Relaxed structures from a DFT study of these cases:
- the reaction Hf(HCOO)2* + F* + HCOOH(g) → Hf(HCOO)3* + HF(g) at a top Hf atom (originally bonded to 5 F and 1 O) on amorphous HfO2 with 6.7 F per nm²
- the reaction Hf(HCOO)3* + F* → Hf vacancy + HfF(HCOO)3(g) at a top Hf atom (originally bonded to 5 F and 1 O) on amorphous HfO2 with 6.7 F per nm²
- the reaction Hf* + 4 F* → Hf vacancy + HfF4(g) at a top Hf atom (originally bonded to 5 F and 1 O) on amorphous HfO2 with 6.7 F per nm²
- the reaction Hf* + 4 F* + 3 HCOOH(g) → Hf vacancy + HfF(HCOO)3(g) + 3 HF(g) at a top Hf atom (originally bonded to 5 F and 1 O) on amorphous HfO2 with 6.7 F per nm²
- a top Hf atom (originally bonded to 5 F and 1 O) carrying 2 HCOO (the surface has 2 F fewer) on amorphous HfO2 with 6.7 F per nm²
- a top Hf atom (originally bonded to 5 F and 1 O) carrying 3 HCOO (the surface has 3 F fewer) on amorphous HfO2 with 6.7 F per nm²

They can include metastable forms and reference structures, such as a clean host or a free molecule. Learned potentials proposed many of the starting structures, and made any amorphous part.

A slab (C3F5H9Hf28O61), relaxed in r2SCAN+rVV10 with the first 49 atoms held:
106
Lattice="11.0452 0 0 -0.3012 10.8186 0 0 0 32.5" pbc="T T F"
H 3.936 6.808 6
O 4.147 7.473 6.655
H 0.503 1.544 7.021
H 2.618 3.776 7.005
O 1.034 0.885 7.479
O 1.971 3.436 7.627
H 6.892 8.544 7.691
O 1.544 9.102 7.869
O 9.528 8.735 8.066
Hf 3.057 7.979 8.209
H 4.377 10.627 8.22
O 2.018 6.307 8.3
O 4.565 9.685 8.312
O 6.901 8.257 8.61
Hf -0.088 9.996 8.559
O 10.165 4.413 8.75
Hf 2.333 1.742 8.914
O 4.261 1.958 8.916
Hf 1.026 4.792 8.981
H 6.879 6.044 8.958
O 9.872 0.572 9.287
O 6.962 5.309 9.578
O 7.571 2.533 9.751
Hf 8.725 8.243 9.782
O 1.72 0.124 9.932
Hf 5.617 9.168 10.042
O 1.548 3.061 10.13
Hf 8.717 4.309 10.109
O 3.958 7.954 10.117
Hf 5.618 2.347 10.356
O 9.403 6.454 10.389
O 10.53 9.066 10.431
O 5.564 0.263 10.567
Hf 8.797 1.012 10.78
O 7.66 9.826 10.836
O 0.983 5.385 10.872
O 5.046 4.194 10.951
O 6.887 7.56 10.973
O 9.74 2.813 11.216
Hf 6.206 5.764 11.69
O 1.466 8.172 11.661
Hf 0.733 10.249 11.7
Hf -0.152 6.857 11.828
Hf 0.517 3.438 11.92
O 7.726 4.499 11.956
O 4.279 2.079 12.061
O 6.846 1.814 12.203
Hf 3.387 7.977 12.179
O 5.192 9.052 12.168
O 9.965 0.184 12.254
O 0.987 1.504 12.353
O 4.179 6.131 12.364
Hf 5.165 0.302 12.63
O 10.297 5.042 12.595
O 2.777 10.207 12.57
Hf 7.382 8.684 12.747
Hf 4.054 3.948 12.828
O 9.405 8.124 12.787
O 2.074 4.053 13.205
O 6.845 6.834 13.421
O 6.712 10.47 13.473
Hf 7.426 3.178 13.609
O 5.78 4.323 13.647
O 0.42 9.913 13.724
O 0.391 6.884 13.904
Hf 10.749 1.071 13.989
O -0.056 3.157 14.239
O 2.959 8.117 14.217
O 8.819 1.747 14.29
O 4.488 0.041 14.549
Hf 10.275 5.154 14.574
Hf 10.107 8.61 14.743
Hf 2.216 10.104 14.748
O 3.804 2.719 14.834
O 8.322 4.724 14.755
O 7.883 8.722 14.868
Hf 7.861 0.143 15.145
O 1.53 1.213 15.054
O 6.499 1.897 15.1
Hf 1.877 3.303 15.138
O 3.31 5.261 15.334
Hf 7.439 6.597 15.332
Hf 1.875 6.883 15.373
O 9.569 10.52 15.372
O 9.469 6.83 15.572
F 5.376 7.106 15.71
O 0.824 5.083 15.811
O 0.941 8.636 15.847
Hf 4.799 1.417 15.953
F 6.449 5.079 16.398
F 6.2 10.718 16.626
F 2.979 10.812 16.616
Hf 4.487 5.584 16.844
F 3.095 7.16 17.062
O 2.062 3.141 17.287
O 4.914 3.479 17.333
O 7.404 7.379 17.412
O 4.99 1.496 18.22
C 2.182 3.953 18.242
O 2.987 4.913 18.305
C 4.999 2.729 18.363
O 5.526 6.642 18.418
C 6.607 7.299 18.373
H 1.539 3.79 19.117
H 6.875 7.85 19.285
H 5.078 3.186 19.357

A slab (C3F5H9Hf28O61), relaxed in r2SCAN+rVV10 with the first 49 atoms held:
106
Lattice="11.0452 0 0 -0.3012 10.8186 0 0 0 32.5" pbc="T T F"
H 3.936 6.808 6
O 4.147 7.473 6.655
H 0.503 1.544 7.021
H 2.618 3.776 7.005
O 1.034 0.885 7.479
O 1.971 3.436 7.627
H 6.892 8.544 7.691
O 1.544 9.102 7.869
O 9.528 8.735 8.066
Hf 3.057 7.979 8.209
H 4.377 10.627 8.22
O 2.018 6.307 8.3
O 4.565 9.685 8.312
O 6.901 8.257 8.61
Hf -0.088 9.996 8.559
O 10.165 4.413 8.75
Hf 2.333 1.742 8.914
O 4.261 1.958 8.916
Hf 1.026 4.792 8.981
H 6.879 6.044 8.958
O 9.872 0.572 9.287
O 6.962 5.309 9.578
O 7.571 2.533 9.751
Hf 8.725 8.243 9.782
O 1.72 0.124 9.932
Hf 5.617 9.168 10.042
O 1.548 3.061 10.13
Hf 8.717 4.309 10.109
O 3.958 7.954 10.117
Hf 5.618 2.347 10.356
O 9.403 6.454 10.389
O 10.53 9.066 10.431
O 5.564 0.263 10.567
Hf 8.797 1.012 10.78
O 7.66 9.826 10.836
O 0.983 5.385 10.872
O 5.046 4.194 10.951
O 6.887 7.56 10.973
O 9.74 2.813 11.216
Hf 6.206 5.764 11.69
O 1.466 8.172 11.661
Hf 0.733 10.249 11.7
Hf -0.152 6.857 11.828
Hf 0.517 3.438 11.92
O 7.726 4.499 11.956
O 4.279 2.079 12.061
O 6.846 1.814 12.203
Hf 3.387 7.977 12.179
O 5.192 9.052 12.168
O 9.966 0.193 12.256
O 0.99 1.509 12.354
O 4.176 6.131 12.362
Hf 5.172 0.303 12.628
O 10.29 5.04 12.597
O 2.766 10.202 12.564
Hf 4.054 3.952 12.816
O 9.4 8.127 12.783
Hf 7.38 8.683 12.75
O 2.079 4.079 13.224
O 6.839 6.832 13.425
O 6.714 10.472 13.469
Hf 7.422 3.177 13.605
O 5.782 4.332 13.619
O 0.414 9.916 13.724
O 0.382 6.884 13.909
Hf 10.751 1.072 13.992
O -0.055 3.156 14.239
O 2.945 8.111 14.215
O 8.818 1.746 14.3
O 4.473 0.015 14.532
Hf 10.255 5.155 14.576
Hf 10.095 8.605 14.743
Hf 2.206 10.094 14.748
O 8.296 4.706 14.795
O 3.823 2.773 14.853
O 7.87 8.727 14.868
O 1.548 1.217 15.049
O 6.476 1.889 15.041
Hf 7.856 0.145 15.146
Hf 1.874 3.315 15.152
Hf 7.395 6.575 15.341
Hf 1.872 6.878 15.382
O 9.563 10.521 15.373
O 3.326 5.32 15.484
O 9.437 6.825 15.55
F 5.377 7.188 15.736
O 0.806 5.08 15.804
O 0.926 8.641 15.844
Hf 4.784 1.422 15.913
F 6.265 5.055 16.352
F 3.317 0.017 16.638
F 6.201 10.796 16.671
Hf 4.449 5.77 17.026
F 3.031 7.302 17.101
O 2.038 3.109 17.277
O 7.456 7.371 17.392
O 4.982 2.352 17.782
C 2.095 3.951 18.213
O 2.835 4.956 18.26
C 6.613 7.603 18.292
O 5.451 7.129 18.375
C 5.427 3.174 18.633
O 5.308 4.406 18.568
H 1.441 3.776 19.079
H 6.924 8.28 19.1
H 5.946 2.754 19.505

A slab (C3F5H9Hf28O61), relaxed in r2SCAN+rVV10 with the first 49 atoms held:
106
Lattice="11.0452 0 0 -0.3012 10.8186 0 0 0 32.5" pbc="T T F"
H 3.936 6.808 6
O 4.147 7.473 6.655
H 0.503 1.544 7.021
H 2.618 3.776 7.005
O 1.034 0.885 7.479
O 1.971 3.436 7.627
H 6.892 8.544 7.691
O 1.544 9.102 7.869
O 9.528 8.735 8.066
Hf 3.057 7.979 8.209
H 4.377 10.627 8.22
O 2.018 6.307 8.3
O 4.565 9.685 8.312
O 6.901 8.257 8.61
Hf -0.088 9.996 8.559
O 10.165 4.413 8.75
Hf 2.333 1.742 8.914
O 4.261 1.958 8.916
Hf 1.026 4.792 8.981
H 6.879 6.044 8.958
O 9.872 0.572 9.287
O 6.962 5.309 9.578
O 7.571 2.533 9.751
Hf 8.725 8.243 9.782
O 1.72 0.124 9.932
Hf 5.617 9.168 10.042
O 1.548 3.061 10.13
Hf 8.717 4.309 10.109
O 3.958 7.954 10.117
Hf 5.618 2.347 10.356
O 9.403 6.454 10.389
O 10.53 9.066 10.431
O 5.564 0.263 10.567
Hf 8.797 1.012 10.78
O 7.66 9.826 10.836
O 0.983 5.385 10.872
O 5.046 4.194 10.951
O 6.887 7.56 10.973
O 9.74 2.813 11.216
Hf 6.206 5.764 11.69
O 1.466 8.172 11.661
Hf 0.733 10.249 11.7
Hf -0.152 6.857 11.828
Hf 0.517 3.438 11.92
O 7.726 4.499 11.956
O 4.279 2.079 12.061
O 6.846 1.814 12.203
Hf 3.387 7.977 12.179
O 5.192 9.052 12.168
O 9.937 0.178 12.275
O 0.949 1.479 12.333
O 4.169 6.12 12.328
Hf 5.147 0.304 12.635
O 10.319 5.026 12.602
O 2.789 10.187 12.553
Hf 4.016 4.037 12.716
O 9.399 8.107 12.782
Hf 7.374 8.675 12.765
O 2.108 3.799 13.213
O 6.812 6.809 13.416
O 6.675 10.457 13.5
Hf 7.385 3.111 13.654
O 5.683 4.188 13.685
O 0.424 9.905 13.725
O 0.388 6.867 13.9
Hf 10.772 1.068 14.002
O 3 8.121 14.214
O 8.815 1.713 14.283
O -0.056 3.144 14.315
O 4.389 0.241 14.528
Hf 10.268 5.134 14.584
O 8.306 4.67 14.726
Hf 10.099 8.567 14.747
Hf 2.217 10.118 14.74
O 7.876 8.706 14.86
O 1.646 1.221 15.003
O 3.228 5.135 15.089
Hf 7.886 0.102 15.155
O 6.51 1.844 15.186
Hf 1.893 3.353 15.267
Hf 7.361 6.446 15.334
Hf 1.914 6.867 15.363
O 9.593 10.496 15.376
O 9.411 6.787 15.548
F 5.28 6.718 15.615
O 0.818 5.099 15.819
O 0.95 8.603 15.835
O 3.874 2.931 15.994
Hf 4.891 1.258 16.186
F 6.396 4.744 16.315
F 6.218 10.588 16.649
Hf 4.408 5.074 16.744
F 3.078 10.606 16.662
F 3.078 6.803 17.034
O 1.347 2.927 17.342
O 7.248 7.163 17.35
O 2.765 4.504 18.035
C 1.861 3.652 18.226
O 5.316 6.407 18.229
C 6.357 7.094 18.246
O 5.183 1.552 18.274
O 5.227 3.788 18.387
C 5.332 2.656 18.88
H 6.533 7.703 19.143
H 1.49 3.541 19.254
H 5.588 2.585 19.947

A slab (C3F5H9Hf28O61), relaxed in r2SCAN+rVV10 with the first 49 atoms held:
106
Lattice="11.0452 0 0 -0.3012 10.8186 0 0 0 32.5" pbc="T T F"
H 3.936 6.808 6
O 4.147 7.473 6.655
H 0.503 1.544 7.021
H 2.618 3.776 7.005
O 1.034 0.885 7.479
O 1.971 3.436 7.627
H 6.892 8.544 7.691
O 1.544 9.102 7.869
O 9.528 8.735 8.066
Hf 3.057 7.979 8.209
H 4.377 10.627 8.22
O 2.018 6.307 8.3
O 4.565 9.685 8.312
O 6.901 8.257 8.61
Hf -0.088 9.996 8.559
O 10.165 4.413 8.75
Hf 2.333 1.742 8.914
O 4.261 1.958 8.916
Hf 1.026 4.792 8.981
H 6.879 6.044 8.958
O 9.872 0.572 9.287
O 6.962 5.309 9.578
O 7.571 2.533 9.751
Hf 8.725 8.243 9.782
O 1.72 0.124 9.932
Hf 5.617 9.168 10.042
O 1.548 3.061 10.13
Hf 8.717 4.309 10.109
O 3.958 7.954 10.117
Hf 5.618 2.347 10.356
O 9.403 6.454 10.389
O 10.53 9.066 10.431
O 5.564 0.263 10.567
Hf 8.797 1.012 10.78
O 7.66 9.826 10.836
O 0.983 5.385 10.872
O 5.046 4.194 10.951
O 6.887 7.56 10.973
O 9.74 2.813 11.216
Hf 6.206 5.764 11.69
O 1.466 8.172 11.661
Hf 0.733 10.249 11.7
Hf -0.152 6.857 11.828
Hf 0.517 3.438 11.92
O 7.726 4.499 11.956
O 4.279 2.079 12.061
O 6.846 1.814 12.203
Hf 3.387 7.977 12.179
O 5.192 9.052 12.168
O 9.931 0.17 12.26
O 0.969 1.493 12.343
O 4.156 6.135 12.355
Hf 5.152 0.311 12.639
O 10.316 5.057 12.633
O 2.779 10.197 12.564
Hf 7.377 8.712 12.738
Hf 4.046 3.955 12.79
O 9.394 8.08 12.804
O 2.072 4.069 13.2
O 6.741 6.893 13.404
O 6.681 10.463 13.521
Hf 7.386 3.184 13.63
O 5.788 4.406 13.603
O 0.401 9.898 13.704
Hf 10.696 1.046 13.973
O 0.435 6.885 13.981
O -0.068 3.12 14.216
O 2.942 8.114 14.247
O 8.78 1.761 14.308
O 4.433 0.182 14.536
O 3.847 2.9 14.649
Hf 10.378 5.137 14.608
Hf 2.237 10.09 14.73
O 8.362 4.71 14.783
Hf 10.131 8.618 14.757
O 7.908 8.678 14.872
O 1.504 1.152 15.011
O 6.432 1.972 15.119
Hf 1.892 3.16 15.095
Hf 7.799 0.2 15.187
Hf 7.563 6.6 15.191
O 9.523 10.525 15.364
O 9.556 6.814 15.641
Hf 1.866 6.976 15.584
O 1.042 4.959 15.712
F 3.56 5.62 15.801
O 0.926 8.737 15.852
Hf 4.641 1.589 15.968
O 6.299 6.57 16.631
F 6.148 10.746 16.628
F 3.015 10.81 16.605
F 2.827 2.619 16.862
F 3.45 7.754 16.869
O 5.038 4.102 17.439
Hf 4.64 6.212 17.552
O 1.155 6.703 17.656
O 5.269 1.989 18.012
C 5.219 3.204 18.313
C 1.685 6.125 18.623
O 2.867 5.673 18.663
O 4.958 7.804 19.037
H 5.339 3.494 19.361
O 5.685 5.799 19.483
H 1.075 5.99 19.527
C 5.557 7.013 19.813
H 5.964 7.373 20.766
